Relaxed structures: amorphous SiO2/HfO2 with an oxide layer of 75% Sr and 25% U

Each slab has the added oxide between SiO2 below and HfO2 above. Learned potentials melted, quenched and relaxed it. DFT then relaxed only its middle, for up to 12 steps.

A slab (Hf24O108Si24Sr6U2), relaxed in r2SCAN:
164
Lattice="10.5 0 0 0 10.5 0 0 0 29" pbc="T T F"
O 7.792 6.409 5.114
O 9.318 0.576 5.227
O 5.131 6.697 5.222
O 4.4 3.028 5.304
O 6.5 4.325 5.267
O 0.735 9.336 5.251
O 9.634 3.344 5.397
O 1.735 3.892 5.489
O 2.828 7.731 5.511
O 7.236 1.981 5.552
O 10.344 5.91 5.605
Si 6.416 5.857 5.688
Si 8.843 1.992 5.887
Si 5.953 2.95 5.868
O 9.013 8.357 5.867
Si 0.259 4.372 6.008
Si 9.833 9.723 5.963
Si 9.035 6.769 6.069
Si 2.049 9.017 6.109
Si 3.193 3.701 6.217
O 2.794 10.474 6.216
Si 3.943 6.858 6.324
O 3.531 5.275 6.698
O 3.059 2.506 7.339
O 6.294 5.914 7.318
O 9.304 1.963 7.456
O 5.747 2.725 7.457
Si 2.815 0.906 7.569
O 0.318 4.396 7.635
O 8.743 6.346 7.642
O 4.352 7.884 7.56
O 1.593 8.544 7.591
O 9.842 10.011 7.564
Si 10.226 0.905 8.29
O 1.346 0.961 8.26
Si 7.461 5.685 8.42
O 3.918 0.04 8.454
O 7.516 4.09 8.737
Si 4.043 8.895 8.846
Si 6.375 2.91 8.948
Si 1.222 8.158 9.127
Si 0.538 4.944 9.165
O 0.799 6.598 9.245
O 7.2 1.512 9.308
O 2.7 8.506 9.732
O 7.316 6.56 9.759
O 10.074 1.121 9.87
O 1.725 4.291 9.998
O 9.66 4.635 10.033
O 5.194 8.594 9.957
O 0.134 9.034 9.964
O 5.339 3.319 10.069
Si 7.58 1.152 10.843
Si 10.15 10.3 10.902
Sr 1.84 2.277 11.207
O 8.528 10.345 11.221
Si 7.667 6.554 11.326
O 8.239 2.526 11.442
Si 9.069 3.939 11.406
Si 4.934 7.875 11.418
O 6.141 0.768 11.494
O 3.883 6.692 11.5
O 7.808 4.983 11.816
O 8.948 7.336 11.848
O 0.715 0.17 12.018
Sr 5.146 4.609 11.967
O 6.321 7.171 12.003
Sr 1.689 5.848 12.1
O 10.329 3.8 12.398
O 4.603 9.166 12.408
Si 5.211 0.18 12.649
O 3.909 1.105 12.915
O 3.006 3.763 13.117
O 0.543 7.787 13.177
Si 9.515 7.432 13.418
Sr 2.125 9.366 13.693
O 6.144 0.148 13.972
O 9.335 6.025 14.197
O 8.512 8.501 14.212
O 3.006 6.778 14.279
Hf 3.385 2.397 14.483
O 8.76 1.333 14.596
Sr 10.109 3.738 14.822
O 5.377 5.453 14.758
O 2.243 0.919 15.145
U 7.795 10.352 15.18
O 5.111 2.622 15.477
U 3.717 5.666 15.651
Sr 7.533 6.434 15.654
O 2.44 3.646 15.886
O 1.801 9.003 16.274
O 6.388 9.398 16.298
O 8.572 4.386 16.536
O 9.245 9.912 16.496
O 2.184 6.054 16.76
Hf 2.231 0.294 17.044
Si 5.097 2.539 17.095
O 4.427 7.142 17.22
O 3.718 1.74 17.528
O 0.905 1.835 17.559
O 4.569 4.058 17.649
O 6.541 2.028 17.653
O 7.741 7.837 17.812
Hf 2.44 7.881 17.791
Hf 2.212 3.44 18.005
O 0.345 7.296 18.042
Hf 5.542 8.757 18.038
O 3.682 9.539 17.976
Hf 9.618 8.93 18.217
O 0.41 4.352 18.264
Hf 8.799 4.121 18.399
O 0.934 9.994 18.642
O 6.853 5.048 18.809
O 8.916 0.198 19.091
O 2.795 4.963 19.319
O 6.126 10.155 19.312
Hf 0.283 1.246 19.427
Hf 7.182 1.209 19.442
Hf 0.803 6.003 19.541
Hf 7.599 6.8 19.51
Hf 4.871 4.773 19.553
O 9.074 2.57 19.743
O 9.26 5.571 19.652
O 5.677 7.423 19.73
O 1.918 2.433 19.835
O 2.138 7.558 19.812
O 5.644 2.987 19.969
O 9.13 8.093 20
O 0.427 1.305 21.564
O 3.924 1.306 21.564
O 7.425 1.307 21.565
O 0.427 6.557 21.556
O 3.927 6.558 21.556
O 7.428 6.558 21.557
O 7.43 9.086 21.75
O 0.427 3.832 21.754
O 3.923 3.832 21.751
O 7.425 3.834 21.753
O 0.426 9.084 21.753
O 3.932 9.085 21.753
Hf 2.175 2.715 22.046
Hf 5.674 2.718 22.043
Hf 9.175 2.717 22.045
Hf 2.179 7.969 22.036
Hf 5.68 7.969 22.037
Hf 9.177 7.969 22.039
Hf 0.427 0.052 23.147
Hf 3.929 0.052 23.146
Hf 7.428 0.053 23.147
Hf 0.428 5.305 23.141
Hf 3.926 5.305 23.139
Hf 7.427 5.306 23.141
O 2.174 1.345 23.522
O 5.672 1.35 23.519
O 9.178 1.348 23.519
O 2.175 6.598 23.509
O 5.677 6.601 23.511
O 9.179 6.598 23.513
O 2.177 4.155 23.571
O 5.674 4.16 23.565
O 9.175 4.157 23.568
O 2.179 9.403 23.566
O 5.682 9.406 23.569
O 9.175 9.404 23.571

A slab (Hf24O108Si24Sr6U2), relaxed in r2SCAN:
164
Lattice="10.5 0 0 0 10.5 0 0 0 29" pbc="T T F"
O 3.676 7.601 5.008
O 3.082 10.198 5.142
O 5.307 5.463 5.224
O 2.122 2.226 5.305
O 2.661 4.949 5.299
O 0.123 4.007 5.5
O 5.762 9.239 5.515
Si 3.829 6.07 5.605
O 0.396 0.261 5.733
O 7.292 7.121 5.749
Si 4.127 9.036 5.687
O 7.866 4.524 5.757
O 8.358 9.813 5.812
Si 1.979 0.696 5.881
O 8.884 2.026 5.858
Si 1.704 3.715 5.862
Si 6.698 5.622 6.104
Si 9.169 3.607 6.182
Si 7.172 8.71 6.181
Si 9.377 0.523 6.31
O 3.804 6.419 7.188
O 4.008 9.13 7.304
O 2.336 0.606 7.476
O 1.901 3.538 7.464
O 6.119 5.39 7.656
O 9.402 3.874 7.767
O 7.287 8.563 7.815
O 9.405 0.626 7.937
O 8.967 6.445 8.051
Si 3.455 10.267 8.299
Si 4.685 5.792 8.379
Si 9.754 5.168 8.672
O 0.86 5.498 8.725
Si 8.414 7.812 8.726
O 4.608 0.813 8.822
Si 2.053 4.38 8.815
O 9.614 8.841 9.005
O 3.641 4.75 9.07
O 4.996 7.105 9.314
Si 9.736 10.424 9.39
O 3.157 9.148 9.527
O 0.793 0.14 9.856
O 1.628 3.394 9.997
O 9.354 4.795 10.185
O 7.841 7.39 10.215
Si 4.344 8.264 10.3
Si 4.543 0.624 10.494
O 8.769 0.578 10.487
Sr 7.837 2.75 10.579
O 5.218 9.639 10.791
O 5.215 2.058 11.019
O 3.055 0.71 11.14
Si 1.446 0.367 11.335
O 0.537 6.88 11.251
Si 10.137 5.637 11.427
Si 1.478 3.259 11.59
O 3.997 7.305 11.57
O 5.231 4.64 11.661
O 0.848 1.822 11.862
Si 7.875 7.326 11.876
Si 4.563 3.216 12.068
O 2.961 3.45 12.199
O 0.479 4.41 12.169
O 8.835 6.002 12.341
Si 4.938 6.19 12.404
O 6.401 6.885 12.375
O 0.983 9.888 12.479
O 8.496 8.578 12.626
O 8.745 2.829 12.712
Sr 9.163 0.375 13.092
O 4.925 2.533 13.482
Sr 0.235 7.886 13.51
O 4.261 5.827 13.772
U 9.591 3.847 14.294
O 0.777 2.999 14.41
O 7.981 4.67 14.633
O 4.588 10.448 14.55
Si 4.596 1.547 14.725
O 0.393 5.781 14.936
Sr 2.749 4.633 15.061
O 8.92 1.985 15.261
O 3.256 2.063 15.541
O 5.582 7.683 15.559
O 10.036 9.797 15.594
O 5.767 1.917 15.784
O 9 7.467 16.24
Sr 0.726 1.359 16.329
Sr 7.006 5.89 16.394
U 5.104 9.238 16.367
O 7.464 9.941 16.363
Si 8.913 9.085 16.518
Hf 7.571 1.928 16.686
Hf 0.16 6.043 16.907
O 10.21 4.088 16.951
O 3.174 8.621 17.078
O 2.096 5.562 17.233
O 4.852 4.052 17.31
O 4.605 0.262 17.442
Hf 4.087 2.306 17.454
O 7.635 3.76 17.498
O 9.102 1.578 17.972
O 2.282 2.955 18.112
O 9.241 9.112 18.179
O 6.232 1.915 18.429
O 5.84 8.802 18.393
O 1.838 0.266 18.487
O 9.228 5.897 18.517
O 6.119 5.912 18.632
O 0.955 7.236 18.732
Hf 9.422 3.746 18.827
Hf 2.36 8.77 18.877
Hf 5.955 3.98 19.059
Hf 2.408 5.428 19.189
Hf 5.603 0.264 19.43
Hf 9.427 0.312 19.483
O 3.542 7.121 19.474
O 4.104 1.768 19.552
Hf 2.058 1.784 19.722
Hf 9.443 7.505 19.668
O 0.054 2.048 19.835
Hf 5.636 7.35 19.774
O 0.658 4.567 19.892
O 7.727 4.025 20.029
O 4.071 4.466 19.979
O 4.003 9.59 20.035
O 7.536 10.364 19.982
O 0.346 9.377 20.064
O 7.585 7.655 20.162
O 2.281 0.563 21.613
O 5.781 0.566 21.608
O 9.272 0.565 21.61
O 2.283 5.815 21.618
O 5.785 5.818 21.619
O 9.274 5.816 21.621
O 2.285 3.286 21.806
O 5.782 3.289 21.812
O 9.28 3.289 21.809
O 2.284 8.536 21.809
O 5.787 8.536 21.812
O 9.283 8.536 21.809
Hf 0.534 4.403 22.098
Hf 4.034 4.402 22.1
Hf 7.532 4.406 22.103
Hf 4.036 9.65 22.093
Hf 0.533 9.651 22.095
Hf 7.534 9.652 22.093
Hf 2.283 1.813 23.196
Hf 5.782 1.812 23.196
Hf 9.28 1.815 23.195
Hf 2.284 7.066 23.201
Hf 5.785 7.065 23.206
Hf 9.283 7.066 23.205
O 0.526 0.518 23.566
O 4.035 0.516 23.566
O 7.528 0.519 23.567
O 0.534 2.959 23.619
O 4.031 2.958 23.625
O 7.532 2.961 23.626
O 0.535 5.769 23.573
O 4.034 5.768 23.575
O 7.531 5.769 23.583
O 0.534 8.211 23.624
O 4.034 8.21 23.623
O 7.536 8.214 23.628

A slab (Hf24O108Si24Sr6U2), relaxed in r2SCAN:
164
Lattice="10.5 0 0 0 10.5 0 0 0 30" pbc="T T F"
O 2.317 4.683 5.48
O 10.159 4.002 5.642
O 4.77 3.497 5.673
O 4.715 6.122 5.75
O 7.372 3.883 6.032
Si 3.841 4.795 6.072
O 1.594 2.268 6.253
Si 1.159 3.825 6.268
O 6.919 7.622 6.284
O 6.469 1.469 6.505
O 2.811 0.039 6.626
Si 6.066 3.047 6.556
Si 8.874 3.632 6.594
O 8.157 9.908 6.627
Si 5.41 7.195 6.76
O 4.389 8.449 6.828
O 8.982 2.022 6.887
O 9.612 7.793 7.04
Si 7.846 0.887 7.183
Si 8.081 8.376 7.168
Si 2.26 1.358 7.402
Si 3.17 9.232 7.519
O 3.602 4.779 7.671
O 1.856 8.238 7.686
O 1.033 4.197 7.855
O 8.996 4.578 7.916
O 5.712 3.369 8.128
O 3.384 2.216 8.215
Si 0.318 7.854 8.161
O 5.585 6.609 8.275
O 1.217 0.791 8.505
Si 4.162 3.597 8.614
O 7.567 8.204 8.727
O 7.768 0.681 8.768
Si 10.361 4.846 8.769
O 0.245 6.421 8.935
O 3.718 9.927 8.896
O 10.392 9.069 9.138
Si 6.421 7.307 9.498
Si 0.539 10.467 9.717
O 4.233 4.073 10.108
Si 8.183 0.948 10.301
O 10.47 4.346 10.305
O 9.774 0.661 10.46
O 6.665 6.027 10.529
O 5.819 8.428 10.471
Si 3.28 9.719 10.503
O 7.999 2.517 10.727
O 1.778 10.376 10.751
O 4.511 0.08 11.214
O 2.166 5.547 11.162
O 3.171 8.296 11.172
O 7.227 0.045 11.256
Si 3.421 4.545 11.379
Si 0.574 5.247 11.533
Si 5.849 9.697 11.483
O 2.811 3.157 11.962
Si 6.164 5.507 11.989
O 10.473 6.666 12.025
Si 8.039 3.299 12.135
O 4.524 5.423 12.232
O 8.856 4.696 12.27
O 6.522 3.923 12.381
O 0.792 4.413 12.951
O 5.765 9.124 13.001
O 6.869 6.439 13.138
Sr 2.371 7.446 13.146
Si 1.77 3.125 13.211
O 8.595 2.291 13.265
O 0.787 1.856 13.363
U 9.101 6.217 13.786
Si 9.883 1.881 14.221
O 2.786 3.3 14.422
O 0.209 6.693 14.639
O 4.515 7.111 14.587
O 9.587 0.423 14.824
U 6.154 8.169 14.835
O 8.323 7.683 14.968
Sr 5.758 4.097 15.114
O 8.105 4.963 15.138
O 6.982 9.877 15.213
O 9.974 2.97 15.424
O 2.428 8.224 15.88
Si 2.971 3.27 16.063
O 4.362 2.443 16.251
O 2.992 4.881 16.333
Sr 3.333 0.004 16.405
Hf 8.283 0.597 16.375
O 7.477 2.346 16.391
O 1.825 2.243 16.577
O 5.15 8.684 16.58
Hf 8.859 3.997 16.75
O 5.495 5.935 16.703
Hf 3.596 6.818 16.692
Sr 0.17 8.019 16.921
O 10.017 5.585 17.219
O 9.794 0.76 17.692
O 7.261 10.274 17.934
O 1.981 0.172 18.31
Hf 0.903 1.852 18.312
O 7.392 4.251 18.254
O 1.957 6.689 18.271
Sr 5.803 1.905 18.439
O 7.181 7.161 18.465
O 4.677 3.943 18.569
O 4.441 7.38 18.642
Hf 6.025 8.884 18.614
O 9.825 3.317 18.658
O 1.914 3.671 18.723
Hf 5.775 5.572 18.746
Hf 0.605 5.177 18.847
O 4.568 10.191 18.938
O 9.725 8.288 19.272
Sr 8.935 0.036 19.926
Hf 2.972 0.264 20.067
Hf 3.397 3.803 20.092
Hf 8.29 3.819 20.055
Hf 2.966 7.084 20.067
Hf 8.397 7.187 20.076
O 4.079 1.96 20.249
O 9.601 5.488 20.153
O 1.378 1.65 20.394
O 7.387 2.082 20.388
O 4.37 5.609 20.387
O 7.025 5.392 20.532
O 7.006 8.828 20.47
O 2.185 8.896 20.55
O 1.793 5.473 20.578
O 2.988 0.181 22.197
O 8.239 0.174 22.205
O 2.986 3.682 22.201
O 8.237 3.679 22.204
O 2.982 7.189 22.199
O 8.234 7.178 22.203
O 0.462 0.181 22.392
O 5.713 0.18 22.398
O 0.461 3.682 22.393
O 5.713 3.681 22.398
O 0.457 7.183 22.393
O 5.708 7.181 22.395
Hf 1.578 1.932 22.682
Hf 6.829 1.93 22.691
Hf 1.575 5.434 22.683
Hf 6.825 5.432 22.689
Hf 1.577 8.932 22.681
Hf 6.827 8.93 22.688
Hf 4.241 0.179 23.782
Hf 9.496 0.178 23.784
Hf 4.241 3.68 23.785
Hf 9.493 3.679 23.786
Hf 4.238 7.182 23.783
Hf 9.491 7.18 23.785
O 0.142 1.929 24.206
O 2.95 1.933 24.154
O 5.39 1.93 24.211
O 8.202 1.932 24.16
O 0.14 5.431 24.208
O 2.946 5.436 24.154
O 5.387 5.431 24.211
O 8.2 5.432 24.159
O 0.142 8.931 24.208
O 2.949 8.937 24.155
O 5.389 8.928 24.211
O 8.2 8.929 24.161

A slab (Hf24O108Si24Sr6U2), relaxed in r2SCAN:
164
Lattice="10.5 0 0 0 10.5 0 0 0 30" pbc="T T F"
O 1.498 8.148 5.461
O 4.139 8.991 5.591
O 9.318 9.075 5.563
O 6.758 9.815 5.831
O 3.448 6.298 5.881
Si 2.994 7.885 6.064
Si 0.307 8.926 6.252
O 0.81 10.486 6.356
Si 5.265 9.789 6.517
Si 8.231 9.89 6.489
O 5.073 0.924 6.691
O 8.931 0.849 6.881
O 4.364 3.748 6.922
O 0.397 2.699 7.133
Si 3.603 5.219 7.142
Si 0.012 1.104 7.244
Si 4.455 2.186 7.529
O 2.082 4.79 7.573
O 2.952 1.601 7.727
O 2.825 8.132 7.672
O 10.45 8.149 7.671
O 5.263 8.869 7.894
O 8.076 9.159 7.922
Si 1.056 3.74 8.242
O 4.382 6.175 8.25
O 8.307 6.559 8.342
Si 4.171 7.804 8.53
Si 9.045 8.014 8.5
O 0.596 0.721 8.742
O 5.297 2.321 8.927
O 6.665 4.502 9.043
O 10.365 4.466 9.049
Si 2.056 1.378 9.06
O 1.805 2.94 9.453
Si 7.601 5.721 9.568
Si 6.085 3.248 9.965
O 3.826 8.176 10.062
O 9.375 8.323 10.062
O 2.79 0.605 10.23
O 6.745 6.798 10.433
O 9.663 2.566 10.633
Si 9.936 4.15 10.559
O 7.119 2.217 10.722
O 8.565 5.054 10.733
O 6.064 9.391 10.78
O 5.112 3.95 11.056
Si 4.543 8.956 11.274
O 8.912 0.111 11.373
Si 8.547 1.724 11.441
Si 6.664 8.02 11.476
Si 9.328 9.033 11.527
O 0.461 4.64 11.653
Si 2.778 0.788 11.872
O 3.777 2.029 12.235
O 3.797 10.01 12.183
O 5.21 7.777 12.276
O 8.032 8.282 12.266
Si 4.208 3.597 12.399
O 0.127 8.651 12.403
O 2.931 4.59 12.507
O 1.389 0.857 12.56
O 8.446 2.184 12.967
Si 1.378 4.792 12.986
O 1.093 6.332 13.447
Sr 7.473 4.782 13.601
O 5.183 3.601 13.653
Si 0.976 7.945 13.659
Sr 6.241 1.385 13.768
O 2.447 8.524 13.915
O 0.918 3.795 14.14
Sr 0.115 1.49 14.418
O 5.883 6.521 14.521
O 5.92 9.403 14.493
U 4.533 7.937 14.76
O 0.008 8.19 14.968
O 8.755 6.149 15.35
O 7.159 3.374 15.469
O 7.983 0.861 15.647
O 2.442 0.991 15.576
O 3.435 6.747 15.639
Si 9.381 7.503 15.949
O 5.245 0.869 16.1
U 3.656 2.202 16.295
Sr 0.306 4.809 16.287
Si 7.869 2.314 16.425
O 8.324 8.624 16.478
Hf 6.686 9.913 16.473
Sr 6.376 5.609 16.72
O 9.329 2.918 16.828
O 5.437 8.329 16.779
O 2.079 3.281 16.988
O 4.947 3.498 16.967
O 10.121 7.137 17.387
O 7.249 1.978 17.947
Sr 1.982 8.178 18.118
O 3.645 1.726 18.468
O 4.012 6.783 18.542
O 7.102 9.684 18.544
O 7.184 4.335 18.739
O 0.205 4.367 18.733
O 7.115 7.051 18.65
O 3.873 9.543 18.687
O 10.482 9.526 18.678
Hf 8.864 8.319 18.772
O 0.23 1.809 18.859
Hf 9.049 2.992 18.975
Hf 5.448 3.085 19.026
Hf 5.353 8.156 19.018
Hf 1.935 2.988 19.102
O 3.697 4.157 19.088
O 1.829 6.695 20.041
O 9.127 6.791 20.108
Hf 0.271 0.267 20.226
Hf 3.664 0.271 20.206
O 5.533 1.474 20.217
Hf 7.178 0.272 20.322
O 8.738 1.505 20.3
Hf 0.237 5.585 20.346
Hf 3.655 5.739 20.255
Hf 7.213 5.68 20.273
O 2.048 1.503 20.471
O 5.462 6.776 20.597
O 5.593 4.226 20.725
O 8.938 4.242 20.705
O 8.819 9.417 20.654
O 1.935 9.544 20.695
O 5.479 9.453 20.733
O 1.847 4.216 20.781
O 0.196 0.125 22.386
O 3.681 0.117 22.381
O 7.201 0.119 22.386
O 0.197 5.374 22.381
O 3.697 5.37 22.384
O 7.179 5.373 22.386
O 3.69 2.841 22.567
O 7.185 2.847 22.573
O 0.191 2.851 22.584
O 0.196 8.097 22.573
O 3.694 8.093 22.575
O 7.197 8.097 22.583
Hf 1.944 3.964 22.864
Hf 5.436 3.966 22.869
Hf 8.938 3.962 22.866
Hf 1.944 9.215 22.866
Hf 5.444 9.208 22.865
Hf 8.947 9.216 22.872
Hf 0.192 1.378 23.97
Hf 3.688 1.377 23.962
Hf 7.188 1.38 23.964
Hf 0.196 6.63 23.964
Hf 3.693 6.627 23.968
Hf 7.192 6.626 23.97
O 1.94 0.086 24.342
O 5.438 0.086 24.328
O 8.946 0.088 24.343
O 1.945 5.337 24.336
O 5.438 5.335 24.346
O 8.941 5.337 24.332
O 1.945 2.529 24.393
O 5.435 2.527 24.393
O 8.934 2.527 24.392
O 1.943 7.779 24.394
O 5.442 7.777 24.395
O 8.948 7.777 24.395

A slab (Hf24O108Si24Sr6U2), relaxed in r2SCAN:
164
Lattice="10.5 0 0 0 10.5 0 0 0 30" pbc="T T F"
O 9.98 6.447 5.416
O 8.835 9.25 5.437
O 8.344 1.584 5.843
O 1.002 4.284 5.762
Si 9.176 7.733 6.055
O 4.013 0.08 6.218
O 3.7 4.014 6.18
O 8.813 4.104 6.158
O 7.734 7.048 6.247
O 5.351 8.254 6.21
O 2.123 1.965 6.283
Si 10.143 5.045 6.257
Si 8.335 0.041 6.366
O 6.27 3.27 6.428
Si 2.203 3.553 6.588
O 1.362 9.98 6.642
Si 7.845 2.907 6.679
O 6.756 10.362 6.705
O 5.545 5.747 6.798
Si 5.262 9.753 6.834
Si 2.582 0.539 6.87
Si 6.294 7.138 6.928
Si 5.084 4.227 6.996
O 10.095 8.07 7.351
O 9.394 0.018 7.621
Si 0.196 9.522 7.707
O 10.331 5.324 7.859
O 1.98 3.914 8.176
O 7.871 2.614 8.294
O 4.989 9.603 8.421
O 2.798 0.661 8.47
O 6.611 7.559 8.475
O 4.756 4.007 8.566
Si 0.583 4.335 8.906
O 10.26 2.956 9.078
O 0.914 9.46 9.155
Si 5.738 8.567 9.411
Si 8.653 2.907 9.632
Si 5.88 3.951 9.84
Si 2.069 10.432 9.755
O 7.545 4.149 10.006
O 4.662 7.671 10.235
O 0.829 5.052 10.335
O 5.628 2.443 10.395
O 6.518 9.538 10.469
O 1.3 0.954 10.728
O 8.59 1.749 10.744
O 3.097 9.627 10.714
O 5.29 4.955 10.984
O 3.148 2.584 11.39
Si 3.881 8.417 11.453
Si 4.683 2.243 11.676
Si 1.77 1.901 11.944
Si 0.551 4.682 11.897
Si 6.037 10.082 11.934
O 4.902 0.74 12.139
O 0.692 3.09 12.112
O 9.495 4.993 12.22
Si 8.46 1.408 12.331
O 2.844 7.542 12.286
O 5.092 8.864 12.488
O 7.332 0.244 12.631
Si 5.475 4.782 12.59
O 9.807 0.778 12.931
O 5.122 3.211 12.93
O 1.616 5.414 12.874
O 8.094 2.804 13.053
O 6.971 5.125 13.067
Si 8.443 4.385 13.348
O 2.039 1.206 13.375
O 4.391 5.72 13.355
Si 2.849 6.349 13.39
O 7.83 7.332 14.399
U 0.291 0.709 14.797
O 9.089 4.62 14.766
O 2.599 6.853 14.886
Sr 3.932 1.973 15.126
O 10.174 9.403 15.152
Sr 10.08 6.899 15.335
U 6.414 6.601 15.469
O 2.738 3.851 15.578
O 5.849 8.47 15.573
O 6.35 4.721 15.72
O 9.258 1.425 15.8
O 1.841 0.479 15.976
Sr 7.49 10.037 16.411
Hf 2.855 5.444 16.553
Sr 3.659 8.971 16.572
O 5.124 0.668 16.713
O 4.666 6.466 16.904
O 8.16 6.542 16.884
Sr 8.361 3.87 17.004
O 1.052 6.058 17.087
Sr 1.282 1.134 18.435
O 3.287 10.232 18.511
O 3.393 2.47 18.585
O 3.111 5.129 18.56
O 9.616 10.376 18.601
Hf 4.853 1.046 18.69
O 6.684 2.497 18.693
O 9.767 2.582 18.688
O 6.416 7.835 18.72
O 6.787 10.457 18.715
O 2.985 7.638 18.801
O 10.091 7.772 18.76
Hf 8.254 6.739 18.881
O 6.776 5.291 19.107
Hf 4.829 6.435 19.107
Hf 1.195 6.47 19.108
O 9.579 5.257 19.239
Hf 8.302 1.185 19.336
Hf 3.078 3.682 20.167
Hf 3.033 9.141 20.248
Hf 6.374 3.701 20.313
Hf 10.216 3.677 20.317
Hf 6.526 9.147 20.33
Hf 10.063 9.177 20.272
O 1.295 10.161 20.327
O 1.367 4.923 20.357
O 4.838 10.255 20.422
O 4.709 4.948 20.483
O 4.834 2.429 20.72
O 1.344 2.47 20.684
O 4.811 7.703 20.736
O 8.247 7.742 20.707
O 8.278 2.747 20.794
O 1.261 7.695 20.774
O 8.299 10.351 20.82
O 3.042 3.641 22.412
O 6.547 3.646 22.414
O 10.044 3.642 22.408
O 3.058 8.895 22.419
O 6.553 8.896 22.424
O 10.049 8.892 22.421
O 3.049 1.119 22.609
O 6.549 1.122 22.615
O 10.049 1.118 22.603
O 3.049 6.372 22.606
O 6.548 6.372 22.614
O 10.049 6.371 22.607
Hf 1.298 2.236 22.893
Hf 4.798 2.237 22.9
Hf 8.3 2.237 22.896
Hf 1.299 7.487 22.901
Hf 4.8 7.488 22.906
Hf 8.3 7.491 22.906
Hf 3.045 4.901 23.993
Hf 6.547 4.902 23.998
Hf 10.046 4.901 23.991
Hf 3.05 10.153 24
Hf 6.55 10.154 24.005
Hf 10.051 10.155 23.999
O 1.297 0.805 24.424
O 4.797 0.804 24.429
O 8.304 0.805 24.426
O 1.295 3.612 24.362
O 4.796 3.611 24.367
O 8.298 3.613 24.365
O 1.297 6.051 24.422
O 4.794 6.051 24.429
O 8.3 6.052 24.426
O 1.302 8.863 24.37
O 4.801 8.864 24.375
O 8.301 8.864 24.378

A slab (Hf24O108Si24Sr6U2), relaxed in r2SCAN:
164
Lattice="10.5 0 0 0 10.5 0 0 0 29" pbc="T T F"
O 6.786 10.088 5.009
O 1.712 0.873 5.137
O 9.535 0.22 5.214
O 4.285 0.281 5.202
O 4.627 8.132 5.268
O 4.343 5.45 5.516
O 7.779 2.079 5.568
O 3.583 2.873 5.561
O 2.183 6.984 5.583
Si 5.308 9.598 5.619
Si 8.001 0.454 5.747
Si 3.167 1.306 5.77
Si 0.483 0.132 5.949
O 9.868 6.897 5.893
Si 3.774 6.914 5.98
O 8.024 4.979 6.16
O 0.832 9.074 6.222
Si 4.42 4.039 6.343
Si 0.841 7.464 6.371
Si 7.532 3.424 6.492
O 5.934 3.531 6.55
Si 8.569 6.41 6.782
O 7.524 7.674 7.024
O 5.565 9.463 7.216
O 7.997 10.326 7.276
O 0.487 0.898 7.395
O 3.092 1.121 7.375
O 3.866 6.94 7.624
O 8.294 2.97 7.843
Si 7.041 9.083 7.778
O 3.903 4.361 7.858
O 1.005 6.893 7.895
Si 1.804 0.98 8.34
O 9.058 6.115 8.293
Si 3.947 5.738 8.731
Si 10.343 6.822 8.981
O 1.794 2.337 9.182
O 1.681 10.204 9.332
Si 8.584 3.062 9.446
O 10.16 8.38 9.355
O 7.029 9.048 9.377
O 5.404 5.57 9.53
O 9.969 3.808 9.735
O 2.973 6.073 9.989
O 4.976 3.002 10.143
O 7.419 4.023 10.087
O 8.585 1.619 10.184
Si 0.786 9.206 10.256
Si 5.883 4.314 10.435
O 0.099 6.127 10.388
O 5.365 0.427 10.53
Si 6.545 9.82 10.72
Si 1.636 2.341 10.794
O 1.915 8.282 10.949
Si 4.604 1.745 11.081
Si 0.067 4.611 11.051
O 0.329 1.606 11.264
O 3.027 1.611 11.276
O 1.504 3.872 11.296
O 10.2 9.82 11.285
Si 9.375 0.773 11.424
Si 2.621 6.859 11.423
O 5.945 8.616 11.599
O 7.781 10.345 11.597
Sr 8.354 6.903 11.81
O 5.801 4.59 12.062
O 9.488 4.724 12.212
O 4.015 7.157 12.287
O 1.668 6.152 12.456
O 5.171 2.072 12.601
Si 5.256 7.969 12.933
O 9.193 1.177 13.043
Si 5.582 3.568 13.335
O 6.538 7.261 13.64
O 1.806 1.427 13.742
Sr 6.9 0.692 13.778
O 9.297 7.027 13.988
O 4.712 9.098 13.986
O 0.584 9.512 14.118
O 6.873 3.197 14.188
O 4.261 3.829 14.253
Sr 9.128 4.295 14.502
Sr 1.239 7.096 14.515
U 0.028 0.627 14.701
Hf 3.245 2.152 14.754
O 8.325 9.576 15.025
U 8.099 7.7 15.438
O 4.681 0.916 15.485
O 9.851 2.167 15.468
O 7.721 5.899 15.813
O 0.63 5.109 15.947
Hf 4.326 9.466 15.932
O 2.519 8.804 16.153
O 2.115 2.026 16.295
O 5.962 8.357 16.426
O 10.157 7.781 16.536
O 0.061 0.115 16.942
Sr 6.125 1.75 17.585
Hf 0.918 8.841 17.576
Hf 0.966 5.343 17.771
Sr 6.245 5.542 17.799
Hf 1.083 1.627 17.967
O 7.557 3.573 17.969
O 7.824 7.398 18.017
O 1.955 7.059 18.137
O 4.763 10.067 18.089
O 7.624 10.454 18.088
O 1.699 3.58 18.315
O 2.119 10.488 18.289
Hf 6.39 8.823 18.402
O 4.129 5.048 18.705
O 9.854 5.377 18.958
O 9.88 1.887 19.077
O 5.17 7.476 19.184
O 4.488 2.027 19.276
O 10.063 8.845 19.279
Hf 8.817 0.153 19.61
Hf 8.58 3.572 19.558
Hf 8.882 7.096 19.644
Hf 3.502 0.215 19.653
Hf 3.25 3.583 19.663
Hf 3.348 6.937 19.656
O 2.111 1.743 20.113
O 7.6 5.385 20.138
O 7.59 1.805 20.171
O 2.169 5.341 20.249
O 2.66 8.814 20.159
O 7.556 8.854 20.172
O 3.486 0.077 21.788
O 8.735 0.074 21.786
O 3.486 3.58 21.789
O 8.737 3.576 21.785
O 3.486 7.078 21.788
O 8.735 7.074 21.786
O 0.958 0.077 21.983
O 6.207 0.075 21.981
O 0.957 3.576 21.984
O 6.208 3.575 21.983
O 0.958 7.077 21.983
O 6.207 7.075 21.981
Hf 2.07 1.827 22.272
Hf 7.32 1.825 22.268
Hf 2.071 5.328 22.272
Hf 7.321 5.325 22.268
Hf 2.072 8.827 22.271
Hf 7.32 8.826 22.268
Hf 4.734 0.074 23.373
Hf 9.984 0.074 23.372
Hf 4.735 3.575 23.373
Hf 9.983 3.575 23.372
Hf 4.734 7.075 23.372
Hf 9.983 7.074 23.371
O 3.437 1.828 23.746
O 8.686 1.828 23.743
O 3.437 5.332 23.748
O 8.687 5.327 23.744
O 3.437 8.828 23.747
O 8.686 8.826 23.744
O 0.629 1.825 23.796
O 5.879 1.825 23.794
O 0.627 5.325 23.794
O 5.879 5.324 23.794
O 0.629 8.826 23.796
O 5.88 8.825 23.792
